Relaxed point defects in Ag3Sn2Ge3P6 (I-43m)

Each is one defect in a periodic cell, named by the atoms that it adds and removes. Nearby atoms may have rearranged, and its site needn't be the most stable one. Unless it was free, the lattice is the bulk crystal's, which may come from another functional.

One interstitial H atom (Ag12Ge12HP24Sn8, charge +1), relaxed in r2SCAN:
57
Lattice="0 0 -10.5423 0 10.5423 0 10.5423 0 0" pbc="T T T"
P 9.214 3.821 -9.264
P 3.823 9.215 -9.265
P 6.674 1.317 -9.225
P 3.928 3.929 -9.199
P 1.317 6.675 -9.223
P 6.634 6.637 -9.123
Ag 10.504 10.507 -8.557
Sn 2.177 2.178 -8.362
Sn 8.401 8.395 -8.333
Ge 10.508 5.249 -7.946
Ge 5.25 10.507 -7.945
Sn 7.464 3.087 -7.456
Ag 5.283 5.28 -7.467
Sn 3.09 7.467 -7.455
P 9.213 1.279 -6.72
P 1.278 9.213 -6.718
P 3.929 1.345 -6.612
P 1.344 3.93 -6.61
P 9.118 6.549 -6.607
P 6.551 9.115 -6.609
H 4.347 4.351 -6.197
Ge 10.506 2.595 -5.291
Ag 5.279 3.084 -5.257
Ag 7.319 5.283 -5.264
Ag 5.27 7.324 -5.272
Ge 10.537 7.872 -5.308
Ge 2.597 10.507 -5.291
Ge 7.871 10.538 -5.309
Ag 3.082 5.267 -5.242
P 9.117 3.936 -3.993
P 3.935 9.115 -3.99
P 1.317 1.316 -3.868
P 6.634 1.42 -3.906
P 1.419 6.634 -3.909
P 9.166 9.169 -3.922
Ag 5.286 5.287 -3.219
Sn 3.085 3.086 -3.075
Sn 7.413 7.416 -3.122
Ge 10.538 5.235 -2.67
Ge 5.232 10.539 -2.669
Sn 8.398 2.211 -2.148
Sn 2.208 8.394 -2.145
Ag 10.489 10.488 -2.123
P 6.551 3.935 -1.425
P 3.935 6.549 -1.424
P 9.169 6.619 -1.37
P 6.621 9.172 -1.371
P 3.821 1.279 -1.328
P 1.275 3.823 -1.327
Ag 10.489 8.422 -0.05
Ag 8.421 10.491 -0.05
Ag 10.497 1.983 -0.044
Ge 5.25 2.596 -0.035
Ge 7.872 5.234 -0.002
Ge 2.594 5.25 -0.034
Ge 5.233 7.873 -0.005
Ag 1.981 10.506 -0.039

One interstitial H atom (Ag12Ge12HP24Sn8, charge -1), loosely relaxed in r2SCAN:
57
Lattice="0 0 -10.5423 0 10.5423 0 10.5423 0 0" pbc="T T T"
Ag 1.989 0.013 -10.496
Ag 10.531 2.021 -10.504
Ge 2.632 5.276 -10.528
Ge 7.885 5.275 -10.53
Ge 5.253 7.904 -10.516
P 6.7 1.385 -9.203
P 3.94 3.949 -9.151
P 9.24 3.885 -9.223
P 1.356 6.735 -9.204
P 3.857 9.262 -9.222
P 6.613 6.627 -9.095
Ag 10.431 10.459 -8.538
Sn 8.377 8.403 -8.321
Sn 2.106 2.142 -8.22
Ge 5.298 0.019 -7.91
Ge 10.526 5.341 -7.912
Sn 7.472 3.142 -7.414
Sn 3.111 7.497 -7.409
Ag 5.247 5.238 -7.34
P 9.151 1.27 -6.721
P 1.28 9.234 -6.678
H 1.221 1.44 -6.617
P 3.991 1.393 -6.579
P 1.405 4.076 -6.616
P 9.106 6.601 -6.563
P 6.556 9.122 -6.575
Ge 0.159 2.481 -5.438
Ge 2.62 0.021 -5.276
Ge 7.86 0.011 -5.262
Ag 5.25 3.197 -5.251
Ag 3.194 5.29 -5.256
Ag 5.292 7.275 -5.261
Ge 0.001 7.905 -5.255
Ag 7.318 5.242 -5.233
P 9.205 3.901 -4.037
P 3.967 9.129 -3.973
P 6.612 1.436 -3.885
P 1.419 6.636 -3.886
P 9.206 9.238 -3.876
P 1.364 1.33 -3.795
Ag 5.264 5.267 -3.231
Sn 7.45 7.466 -3.077
Sn 3.105 3.121 -3.032
Ge 10.525 5.234 -2.662
Ge 5.244 0.007 -2.626
Sn 8.433 2.25 -2.181
Ag 10.517 0.001 -2.063
Sn 2.221 8.42 -2.142
P 6.584 3.969 -1.422
P 3.957 6.582 -1.401
P 3.843 1.307 -1.279
P 1.287 3.861 -1.283
P 9.211 6.645 -1.331
P 6.639 9.223 -1.309
Ag 8.432 0.013 -0.048
Ge 5.263 2.663 -0.002
Ag 10.504 8.452 -0.039

One interstitial Cu atom (Ag12CuGe12P24Sn8, charge +1), relaxed in r2SCAN:
57
Lattice="0 0 -10.5423 0 10.5423 0 10.5423 0 0" pbc="T T T"
P 9.245 3.905 -9.262
P 3.852 9.238 -9.26
P 6.64 1.38 -9.183
P 3.951 3.961 -9.171
P 1.352 6.713 -9.201
P 6.616 6.619 -9.126
Cu 8.868 1.692 -8.878
Ag 0.149 10.417 -8.602
Sn 2.194 2.191 -8.381
Sn 8.403 8.377 -8.358
Ge 0.016 5.286 -7.912
Ge 5.263 10.521 -7.912
Ag 5.203 5.308 -7.354
Sn 3.119 7.494 -7.443
Sn 7.382 3.257 -7.314
P 9.241 1.307 -6.66
P 1.308 9.233 -6.693
P 3.949 1.397 -6.61
P 1.407 3.954 -6.614
P 9.117 6.56 -6.595
P 6.572 9.109 -6.607
Ge 2.621 0.016 -5.285
Ge 0.012 2.66 -5.282
Ag 5.199 3.211 -5.259
Ag 3.16 5.277 -5.292
Ag 5.214 7.32 -5.289
Ge 10.527 7.902 -5.302
Ge 7.868 10.541 -5.301
Ag 7.241 5.351 -5.212
P 6.613 1.446 -3.951
P 9.115 3.976 -4.004
P 3.959 9.144 -3.997
P 1.353 1.371 -3.859
P 1.404 6.627 -3.941
P 9.197 9.219 -3.917
Ag 5.211 5.275 -3.247
Sn 3.115 3.13 -3.066
Sn 7.448 7.459 -3.115
Ge 5.261 0.023 -2.677
Ge 10.524 5.271 -2.665
Sn 8.397 2.21 -2.193
Sn 2.221 8.373 -2.197
Ag 0.017 10.472 -2.173
P 6.569 3.963 -1.458
P 3.959 6.574 -1.425
P 6.631 9.208 -1.363
P 3.856 1.309 -1.33
P 1.302 3.879 -1.33
P 9.193 6.655 -1.349
Ag 0.146 1.948 -0.159
Ag 0.004 8.405 -0.086
Ag 2.096 10.428 -0.14
Ag 8.447 10.446 -0.149
Ge 5.267 2.654 -0.042
Ge 2.622 5.287 -0.01
Ge 7.87 5.265 -0.027
Ge 5.261 7.895 -0.002

One interstitial Cu atom (Ag12CuGe12P24Sn8, charge -1), loosely relaxed in r2SCAN:
57
Lattice="0 0 -10.5423 0 10.5423 0 10.5423 0 0" pbc="T T T"
Ge 5.278 2.621 -10.535
Ge 2.619 5.275 -10.533
Ge 7.876 5.3 -10.537
Ge 5.301 7.872 -10.535
P 9.205 3.84 -9.294
P 3.842 9.203 -9.293
P 6.687 1.314 -9.188
P 1.315 6.686 -9.187
P 3.925 3.925 -9.137
P 6.615 6.611 -9.062
Ag 0.165 0.151 -8.714
Sn 2.164 2.166 -8.322
Sn 8.46 8.46 -8.306
Ge 10.523 5.212 -7.929
Ge 5.213 10.522 -7.929
Sn 7.406 3.198 -7.494
Sn 3.199 7.408 -7.492
Ag 5.254 5.252 -7.33
P 3.93 1.418 -6.599
P 9.154 1.419 -6.645
P 1.419 3.932 -6.598
P 9.117 6.49 -6.619
P 6.493 9.116 -6.62
P 1.417 9.156 -6.646
Cu 9.806 9.808 -6.462
Ge 7.753 0.034 -5.29
Ag 5.234 3.186 -5.266
Ag 3.188 5.234 -5.267
Ge 0.033 7.755 -5.291
Ge 10.538 2.674 -5.247
Ag 7.289 5.26 -5.242
Ag 5.264 7.287 -5.243
Ge 2.675 10.535 -5.247
P 9.214 9.217 -3.967
P 1.349 1.347 -3.855
P 6.568 1.452 -3.86
P 9.133 3.982 -3.936
P 1.45 6.566 -3.864
P 3.985 9.13 -3.936
Ag 5.248 5.248 -3.227
Sn 3.122 3.118 -3.058
Sn 7.45 7.453 -3.117
Ge 10.522 5.262 -2.582
Ge 5.266 10.521 -2.581
Sn 8.386 2.225 -2.145
Sn 2.226 8.38 -2.149
Ag 10.495 10.497 -2.141
P 6.561 3.972 -1.404
P 3.972 6.557 -1.402
P 3.855 1.311 -1.299
P 1.312 3.852 -1.301
P 9.184 6.71 -1.329
P 6.711 9.183 -1.325
Ag 10.506 2.05 -0.156
Ag 2.055 10.495 -0.165
Ag 10.509 8.462 -0.016
Ag 8.467 10.508 -0.011

One interstitial Cu atom (Ag12CuGe12P24Sn8, atomic moments summing to 0.5 μB), loosely relaxed in r2SCAN:
57
Lattice="0 0 -10.5423 0 10.5423 0 10.5423 0 0" pbc="T T T"
Ge 5.271 2.62 -10.535
Ge 2.621 5.271 -10.535
P 9.211 3.839 -9.293
P 3.84 9.209 -9.292
P 6.686 1.323 -9.191
P 1.325 6.686 -9.189
P 3.929 3.929 -9.137
P 6.625 6.623 -9.079
Ag 0.146 0.132 -8.721
Sn 2.17 2.172 -8.323
Sn 8.437 8.436 -8.303
Ge 10.525 5.221 -7.935
Ge 5.221 10.524 -7.936
Sn 7.409 3.184 -7.489
Sn 3.187 7.411 -7.485
Ag 5.256 5.254 -7.347
P 3.939 1.401 -6.594
P 9.155 1.421 -6.642
P 1.402 3.941 -6.593
P 9.117 6.49 -6.602
P 6.491 9.116 -6.604
P 1.42 9.155 -6.641
Cu 9.818 9.819 -6.45
Ge 7.749 0.042 -5.281
Ag 5.236 3.187 -5.278
Ag 3.189 5.236 -5.278
Ge 0.041 7.749 -5.281
Ge 10.54 2.668 -5.236
Ag 7.281 5.254 -5.245
Ag 5.258 7.278 -5.245
Ge 2.669 10.539 -5.236
P 9.22 9.221 -3.971
P 6.57 1.46 -3.864
P 9.127 3.981 -3.937
P 1.459 6.568 -3.866
P 3.984 9.124 -3.938
P 1.348 1.348 -3.843
Ag 5.247 5.246 -3.232
Sn 3.12 3.116 -3.057
Sn 7.457 7.46 -3.123
Ge 10.533 5.259 -2.594
Ge 5.262 10.532 -2.595
Sn 8.38 2.224 -2.141
Sn 2.226 8.375 -2.144
Ag 10.498 10.499 -2.138
P 6.559 3.972 -1.401
P 3.974 6.557 -1.401
P 3.85 1.308 -1.299
P 1.309 3.847 -1.299
P 9.198 6.694 -1.334
P 6.696 9.199 -1.331
Ag 2.051 10.498 -0.152
Ag 10.507 2.046 -0.144
Ge 7.887 5.296 -0.001
Ge 5.298 7.885 0
Ag 10.517 8.454 -0.024
Ag 8.461 10.514 -0.02

One interstitial Cl atom (Ag12ClGe12P24Sn8, charge -1), loosely relaxed in r2SCAN:
57
Lattice="0 0 -10.5423 0 10.5423 0 10.5423 0 0" pbc="T T T"
Ge 5.151 2.702 -10.463
Ge 2.561 5.341 -10.465
Ge 7.832 5.318 -10.468
Ge 5.189 7.879 -10.453
Cl 9.376 0.977 -9.479
P 9.229 3.97 -9.223
P 3.797 9.228 -9.165
P 6.507 1.414 -9.138
P 3.863 4.037 -9.075
P 1.309 6.761 -9.095
P 6.571 6.659 -9.04
Ag 0.899 10.287 -8.681
Sn 8.357 8.481 -8.398
Sn 2.117 2.309 -8.234
Ge 5.158 0.079 -7.851
Ge 10.435 5.37 -7.853
Sn 7.491 3.127 -7.409
Ag 5.255 5.261 -7.315
Sn 3.089 7.495 -7.321
P 9.236 1.325 -6.553
P 9.034 6.687 -6.558
P 6.536 9.212 -6.59
P 1.278 9.251 -6.556
P 3.87 1.466 -6.512
P 1.265 4.037 -6.504
Ag 5.257 3.221 -5.275
Ag 7.326 5.237 -5.299
Ag 3.178 5.271 -5.272
Ag 5.299 7.288 -5.29
Ge 2.569 0.077 -5.205
Ge 7.833 0.073 -5.222
Ge 10.438 2.696 -5.16
Ge 10.445 7.945 -5.232
P 3.997 9.194 -4.054
P 6.578 1.502 -3.876
P 1.334 6.599 -3.941
P 1.317 1.447 -3.783
P 9.038 3.986 -3.84
P 9.123 9.239 -3.844
Ag 5.296 5.262 -3.263
Sn 7.369 7.427 -3.112
Sn 3.089 3.224 -3.044
Ge 5.191 0.091 -2.66
Ge 10.448 5.315 -2.585
Sn 2.339 8.267 -2.279
Ag 0.147 10.389 -2.211
Sn 8.348 2.158 -2.043
P 3.991 6.489 -1.352
P 6.423 9.137 -1.404
P 3.8 1.383 -1.315
P 1.273 3.978 -1.285
P 6.524 3.965 -1.331
P 9.121 6.703 -1.297
Ag 8.415 10.024 -0.585
Ag 2.351 10.155 -0.398
Ag 0.842 1.849 -0.261
Ag 0.134 8.345 -0.146

One interstitial Cl atom (Ag12ClGe12P24Sn8, charge +1), relaxed in r2SCAN:
57
Lattice="0 0 -10.5423 0 10.5423 0 10.5423 0 0" pbc="T T T"
Ag 2.466 0.373 -10.168
Ag 0.364 2.475 -10.173
P 9.176 3.879 -9.21
P 4.017 4.018 -9.173
P 3.877 9.179 -9.214
P 6.613 1.427 -9.114
P 1.427 6.614 -9.115
P 6.595 6.596 -9.146
Sn 8.373 8.374 -8.449
Sn 2.354 2.356 -8.187
Ag 0.367 0.372 -8.071
Ge 10.513 5.269 -7.909
Ge 5.268 10.511 -7.908
Sn 7.451 3.175 -7.365
Sn 3.177 7.455 -7.367
Ag 5.276 5.278 -7.318
P 9.177 1.329 -6.662
P 1.328 9.179 -6.665
P 9.094 6.581 -6.641
P 6.579 9.091 -6.639
P 4.016 1.369 -6.524
P 1.369 4.017 -6.524
Ge 10.512 2.632 -5.272
Ag 5.276 3.223 -5.265
Ag 3.223 5.277 -5.265
Ag 7.324 5.28 -5.262
Ag 5.281 7.319 -5.26
Ge 10.516 7.851 -5.324
Ge 2.632 10.512 -5.273
Ge 7.848 10.515 -5.322
P 9.094 3.901 -3.96
P 3.902 9.092 -3.963
P 9.114 9.115 -3.986
P 1.427 1.428 -3.928
P 6.595 1.396 -3.945
P 1.395 6.595 -3.948
Ag 5.281 5.28 -3.221
Sn 7.374 7.378 -3.164
Sn 3.178 3.174 -3.086
Ge 10.517 5.218 -2.691
Ge 5.218 10.514 -2.691
Ag 10.529 10.532 -2.676
Sn 8.374 2.092 -2.167
Sn 2.092 8.372 -2.17
P 3.877 1.326 -1.364
P 1.33 3.877 -1.363
P 6.579 3.9 -1.448
P 3.903 6.58 -1.449
P 9.113 6.555 -1.428
P 6.556 9.116 -1.424
Cl 10.427 10.418 -0.12
Ge 5.267 2.63 -0.03
Ge 7.849 5.218 -0.026
Ge 2.633 5.269 -0.03
Ge 5.218 7.85 -0.025
Ag 10.529 7.863 -0.013
Ag 7.868 10.533 -0.012

One interstitial Cl atom (Ag12ClGe12P24Sn8, atomic moments summing to 0.7 μB), relaxed in r2SCAN:
57
Lattice="0 0 -10.5423 0 10.5423 0 10.5423 0 0" pbc="T T T"
Ge 5.28 2.612 -10.485
Ge 2.616 5.276 -10.487
P 9.196 3.843 -9.257
P 3.847 9.194 -9.265
P 6.376 6.375 -9.186
P 6.712 1.36 -9.12
P 3.902 3.901 -9.098
P 1.363 6.708 -9.122
Ag 0.389 0.316 -8.945
Sn 8.14 8.134 -8.525
Sn 2.184 2.189 -8.194
Ge 10.523 5.244 -7.91
Ge 5.243 10.521 -7.913
Sn 7.357 3.309 -7.429
Sn 3.31 7.363 -7.431
Ag 5.205 5.205 -7.196
Cl 9.64 9.663 -7.245
P 9.083 1.666 -6.6
P 9.089 6.504 -6.615
P 1.658 9.089 -6.611
P 6.502 9.089 -6.614
P 3.991 1.393 -6.533
P 1.392 3.993 -6.53
Ge 7.87 0.045 -5.354
Ge 0.038 7.879 -5.36
Ge 10.519 2.735 -5.176
Ag 5.241 3.176 -5.158
Ag 3.177 5.24 -5.158
Ge 2.727 10.524 -5.182
Ag 7.315 5.312 -5.14
Ag 5.306 7.314 -5.146
P 9.23 9.235 -3.969
P 6.609 1.386 -3.899
P 9.129 4.016 -3.857
P 1.379 6.608 -3.909
P 4.015 9.131 -3.868
P 1.339 1.344 -3.833
Ag 5.249 5.249 -3.163
Sn 7.493 7.495 -3.102
Sn 3.11 3.113 -3.04
Ge 10.537 5.3 -2.562
Ge 5.299 10.538 -2.566
Sn 8.344 2.197 -2.16
Sn 2.199 8.333 -2.174
Ag 10.489 10.486 -2.121
P 6.548 3.914 -1.409
P 3.918 6.544 -1.412
P 3.89 1.323 -1.292
P 1.318 3.886 -1.287
P 9.197 6.695 -1.292
P 6.696 9.201 -1.294
Ag 10.43 2.15 -0.27
Ag 2.172 10.411 -0.309
Ge 7.869 5.238 -0.027
Ge 5.243 7.865 -0.031
Ag 10.538 8.458 -0.009
Ag 8.473 10.528 -0.003

One interstitial S atom (Ag12Ge12P24SSn8, charge -2), relaxed in r2SCAN:
57
Lattice="0 0 -10.5423 0 10.5423 0 10.5423 0 0" pbc="T T T"
Ge 2.611 5.243 -10.521
Ge 5.208 7.873 -10.5
Ag 0.341 2.183 -10.277
P 3.985 3.937 -9.17
P 3.856 9.269 -9.21
P 6.712 1.384 -9.142
P 9.255 3.966 -9.135
P 6.602 6.606 -9.106
P 1.401 6.668 -9.115
Ag 10.539 10.371 -8.634
Sn 2.226 2.232 -8.309
Sn 8.253 8.456 -8.269
Ge 5.188 0.132 -7.847
Ge 10.508 5.364 -7.826
Sn 7.465 3.151 -7.376
Ag 5.207 5.287 -7.365
Sn 3.121 7.57 -7.375
P 9.236 1.292 -6.693
P 1.398 3.989 -6.603
P 9.098 6.686 -6.558
P 1.257 9.294 -6.644
P 3.831 1.426 -6.463
P 6.454 9.186 -6.532
Ge 7.853 0.028 -5.277
Ge 10.533 2.668 -5.288
Ag 5.237 3.237 -5.271
Ag 3.18 5.262 -5.271
Ag 7.195 5.367 -5.327
Ag 5.163 7.312 -5.255
Ge 2.511 0.078 -5.168
Ge 10.506 7.963 -5.243
P 9.146 4.163 -4.153
P 1.421 6.646 -3.953
P 3.943 9.202 -3.962
P 6.59 1.47 -3.932
P 9.142 9.23 -3.858
P 1.228 1.413 -3.738
Ag 5.242 5.268 -3.197
Sn 3.133 3.104 -3.054
Sn 7.443 7.373 -3.109
Ge 0.012 5.281 -2.68
Ge 5.28 0.041 -2.625
Sn 8.649 2.182 -2.471
Sn 2.25 8.359 -2.19
Ag 0.073 10.398 -2.075
P 6.657 3.968 -1.48
P 3.932 6.546 -1.38
P 6.577 9.089 -1.366
P 3.887 1.319 -1.282
P 1.297 3.852 -1.324
P 9.247 6.671 -1.334
S 8.441 1.591 -0.058
Ag 0.308 8.278 -0.106
Ag 8.598 9.705 -0.126
Ge 5.348 2.662 -0.022
Ge 7.915 5.274 -0.01
Ag 2.08 10.506 -0.029

One interstitial S atom (Ag12Ge12P24SSn8), loosely relaxed in r2SCAN:
57
Lattice="0 0 -10.5423 0 10.5423 0 10.5423 0 0" pbc="T T T"
Ag 7.933 0.03 -10.517
Ge 5.233 2.667 -10.538
Ge 7.83 5.247 -10.538
Ge 2.608 5.294 -10.538
Ge 5.197 7.88 -10.535
Ag 10.521 7.989 -10.517
Ag 2.365 0.313 -10.233
Ag 0.289 2.406 -10.21
P 9.168 3.896 -9.197
P 3.847 9.216 -9.192
P 6.579 1.437 -9.105
P 3.978 4.038 -9.136
P 1.386 6.638 -9.099
P 6.574 6.623 -9.113
Sn 8.354 8.408 -8.415
Sn 2.297 2.35 -8.189
Ag 0.289 0.329 -8.141
Ge 5.233 0.002 -7.876
Ge 10.493 5.286 -7.88
Sn 7.436 3.182 -7.359
Sn 3.136 7.486 -7.355
Ag 5.255 5.299 -7.29
P 9.17 1.344 -6.65
P 9.078 6.602 -6.605
P 6.549 9.128 -6.605
P 1.296 9.22 -6.642
P 3.98 1.402 -6.501
P 1.353 4.037 -6.503
Ge 7.833 0.006 -5.294
Ge 10.491 2.659 -5.256
Ge 10.494 7.886 -5.29
Ge 2.605 0.002 -5.246
Ag 5.254 3.251 -5.241
Ag 3.204 5.304 -5.238
Ag 7.299 5.308 -5.234
Ag 5.264 7.347 -5.234
P 1.386 1.444 -3.902
P 6.572 1.427 -3.919
P 9.078 3.936 -3.941
P 1.373 6.622 -3.918
P 3.885 9.126 -3.941
P 9.114 9.169 -3.945
Ag 5.263 5.311 -3.197
Sn 3.138 3.19 -3.056
Sn 7.37 7.429 -3.112
Ge 5.197 0.005 -2.66
Ge 10.493 5.25 -2.656
Ag 10.521 0.026 -2.553
Sn 8.354 2.127 -2.136
Sn 2.076 8.405 -2.136
P 6.548 3.935 -1.416
P 3.885 6.601 -1.416
P 9.115 6.596 -1.371
P 6.538 9.171 -1.369
P 3.849 1.353 -1.327
P 1.298 3.9 -1.321
S 10.398 10.452 -0.088

One interstitial S atom (Ag12Ge12P24SSn8, charge -1, atomic moments summing to 0.6 μB), loosely relaxed in r2SCAN:
57
Lattice="0 0 -10.5423 0 10.5423 0 10.5423 0 0" pbc="T T T"
Ge 2.613 5.253 -10.511
Ge 5.217 7.879 -10.499
Ag 0.316 2.16 -10.311
P 3.972 3.943 -9.155
P 3.858 9.272 -9.21
P 6.683 1.439 -9.104
P 9.255 3.955 -9.141
P 6.598 6.595 -9.104
P 1.405 6.681 -9.118
Ag 10.535 10.385 -8.599
Sn 2.217 2.223 -8.331
Sn 8.259 8.431 -8.283
Ge 5.209 0.092 -7.842
Ge 10.515 5.363 -7.848
Sn 3.13 7.559 -7.374
Sn 7.477 3.182 -7.346
Ag 5.214 5.292 -7.346
P 9.228 1.291 -6.701
P 1.396 3.981 -6.614
P 9.114 6.683 -6.563
P 1.271 9.287 -6.647
P 3.863 1.425 -6.498
P 6.476 9.159 -6.532
Ge 7.862 0.017 -5.286
Ge 0.001 2.651 -5.299
Ag 5.237 3.248 -5.255
Ag 3.172 5.262 -5.271
Ag 7.228 5.372 -5.296
Ge 2.543 0.065 -5.193
Ag 5.175 7.307 -5.248
Ge 10.513 7.964 -5.247
P 9.159 4.117 -4.119
P 6.585 1.458 -3.95
P 1.417 6.642 -3.953
P 3.948 9.193 -3.957
P 9.149 9.228 -3.864
P 1.267 1.404 -3.771
Ag 5.236 5.283 -3.192
Sn 7.44 7.385 -3.112
Sn 3.129 3.109 -3.049
Ge 0.015 5.282 -2.663
Ge 5.282 0.035 -2.618
Sn 8.583 2.192 -2.467
Sn 2.237 8.368 -2.194
Ag 0.088 10.405 -2.113
P 6.626 3.98 -1.48
P 3.926 6.564 -1.375
P 6.59 9.099 -1.36
P 3.881 1.317 -1.279
P 1.304 3.865 -1.312
P 9.233 6.663 -1.332
S 8.368 1.606 -0.093
Ag 0.296 8.282 -0.1
Ag 8.605 9.735 -0.106
Ge 5.323 2.677 -0.022
Ge 7.909 5.262 -0.008
Ag 2.078 10.503 -0.025

One interstitial N atom (Ag12Ge12NP24Sn8, charge -3), loosely relaxed in r2SCAN:
57
Lattice="0 0 -10.5423 0 10.5423 0 10.5423 0 0" pbc="T T T"
Ag 0.417 1.823 -10.461
Ge 5.321 2.634 -10.538
Ge 2.595 5.294 -10.494
Ge 5.261 7.892 -10.485
Ag 8.623 10.134 -10.514
N 8.385 2.111 -10.301
P 9.122 3.507 -9.487
P 7.039 1.473 -9.42
P 3.942 3.939 -9.156
P 3.891 9.205 -9.15
P 6.658 6.607 -9.107
P 1.347 6.689 -9.089
Ag 0.08 10.373 -8.507
Sn 2.143 2.272 -8.274
Sn 8.326 8.432 -8.237
Ge 5.295 0.213 -8.005
Ge 10.321 5.258 -8.002
Sn 7.514 3.162 -7.435
Ag 5.218 5.277 -7.383
Sn 3.116 7.494 -7.375
P 9.236 1.293 -6.673
P 3.862 1.404 -6.552
P 1.291 4.05 -6.605
P 1.307 9.249 -6.602
P 6.471 9.234 -6.58
P 9.139 6.667 -6.519
Ag 7.259 5.268 -5.376
Ge 7.854 0.038 -5.26
Ge 10.51 2.672 -5.269
Ag 5.225 3.194 -5.33
Ag 3.152 5.28 -5.306
Ag 5.241 7.311 -5.309
Ge 2.585 0.061 -5.197
Ge 10.506 7.957 -5.21
P 9.086 4.032 -4.028
P 3.963 9.163 -3.96
P 6.593 1.479 -3.907
P 1.41 6.642 -3.904
P 1.29 1.402 -3.785
P 9.174 9.271 -3.829
Ag 5.242 5.272 -3.311
Sn 7.425 7.46 -3.082
Sn 3.115 3.125 -3.038
Ge 10.512 5.26 -2.664
Ge 5.273 0.033 -2.628
Sn 2.252 8.358 -2.155
Sn 8.471 2.184 -2.115
Ag -0.001 10.509 -2.064
P 6.533 3.994 -1.496
P 3.968 6.557 -1.374
P 3.86 1.308 -1.288
P 1.291 3.867 -1.297
P 9.203 6.647 -1.336
P 6.647 9.209 -1.293
Ag 0.136 8.314 -0.071
Ag 2.178 10.308 -0.06
Ge 7.894 5.209 -0.022

One interstitial N atom (Ag12Ge12NP24Sn8, charge -1), loosely relaxed in r2SCAN:
57
Lattice="0 0 -10.5423 0 10.5423 0 10.5423 0 0" pbc="T T T"
Ag 8.367 0.017 -10.478
Ge 2.642 5.261 -10.507
Ag 10.475 8.489 -10.511
Ag 1.992 10.536 -10.523
P 9.26 3.899 -9.268
P 1.374 6.757 -9.253
P 6.692 1.434 -9.154
P 3.991 3.898 -9.18
P 3.871 9.297 -9.237
P 6.627 6.668 -9.131
Ag 10.524 0.033 -8.504
Sn 2.199 2.207 -8.338
Sn 8.388 8.433 -8.337
Ge 0.01 5.354 -7.98
Ge 5.286 0.067 -7.891
Sn 3.122 7.489 -7.477
Sn 7.596 3.107 -7.398
Ag 5.3 5.2 -7.446
P 1.417 4.075 -6.675
P 1.281 9.174 -6.726
P 9.403 1.335 -6.551
P 9.124 6.594 -6.61
P 6.612 9.193 -6.583
P 3.891 1.361 -6.518
Ag 7.338 5.182 -5.4
Ag 3.251 5.341 -5.379
Ag 5.412 7.18 -5.416
Ag 5.268 3.196 -5.316
Ge 10.526 7.896 -5.266
Ge 2.722 10.278 -5.285
Ge 7.945 0.044 -5.244
Ge 0.095 2.87 -5.212
N 1.52 2.321 -4.142
P 4.097 8.852 -4.099
P 6.6 1.441 -3.928
P 9.097 4.052 -3.946
P 1.409 6.602 -3.937
P 9.18 9.195 -3.854
P 1.617 0.774 -3.516
Ag 5.38 5.266 -3.273
Sn 3.078 3.435 -3.153
Sn 7.384 7.478 -3.071
Ge 5.14 10.496 -2.814
Ge 10.506 5.337 -2.596
Sn 8.384 2.237 -2.179
Sn 2.273 8.342 -2.187
Ag 10.335 10.517 -1.981
P 3.288 1.115 -1.941
P 6.583 3.947 -1.375
P 3.992 6.53 -1.386
P 6.561 9.312 -1.352
P 1.28 3.915 -1.286
P 9.179 6.746 -1.304
Ge 5.163 2.468 -0.153
Ag 10.529 2.03 -0.009
Ge 7.89 5.291 -0.015
Ge 5.25 7.933 -0.009

One interstitial N atom (Ag12Ge12NP24Sn8, charge -2, atomic moments summing to 0.7 μB), loosely relaxed in r2SCAN:
57
Lattice="0 0 -10.5423 0 10.5423 0 10.5423 0 0" pbc="T T T"
Ag 10.486 8.464 -10.41
Ag 8.466 10.484 -10.41
P 9.212 3.821 -9.308
P 3.825 9.211 -9.311
P 6.682 1.357 -9.172
P 3.938 3.938 -9.164
P 1.36 6.682 -9.173
P 6.558 6.555 -9.133
Ag 0.145 0.145 -8.347
Sn 2.181 2.181 -8.334
Sn 8.387 8.383 -8.31
Ge 0.007 5.197 -7.951
Ge 5.196 0.004 -7.95
Sn 7.446 3.226 -7.454
Sn 3.231 7.448 -7.455
Ag 5.252 5.251 -7.309
P 9.214 1.522 -6.703
P 9.12 6.423 -6.673
P 6.422 9.115 -6.673
P 1.525 9.214 -6.704
P 3.967 1.453 -6.606
P 1.453 3.966 -6.606
N 9.301 9.301 -6.602
Ge 10.347 8.11 -5.499
Ge 8.11 10.344 -5.498
Ge 2.709 0.018 -5.269
Ge 0.02 2.706 -5.269
Ag 5.294 3.181 -5.211
Ag 3.183 5.292 -5.211
Ag 7.316 5.294 -5.203
Ag 5.294 7.315 -5.201
P 6.697 1.346 -4.002
P 1.347 6.694 -4.005
P 1.354 1.352 -3.865
P 9.161 3.986 -3.932
P 3.987 9.16 -3.929
P 9.231 9.227 -3.737
Ag 5.262 5.261 -3.205
Sn 7.485 7.486 -3.069
Sn 3.117 3.114 -3.042
Ge 5.326 0.027 -2.644
Ge 0.029 5.323 -2.646
Sn 8.385 2.167 -2.199
Sn 2.163 8.381 -2.2
Ag 10.522 10.52 -2.029
P 6.587 3.922 -1.439
P 3.922 6.586 -1.44
P 3.873 1.279 -1.301
P 1.281 3.87 -1.302
P 9.211 6.67 -1.306
P 6.672 9.211 -1.303
Ag 10.511 2.003 -0.036
Ge 5.28 2.624 -0.011
Ge 2.625 5.279 -0.012
Ge 7.875 5.259 -0.017
Ge 5.262 7.871 -0.018
Ag 2.004 10.511 -0.034
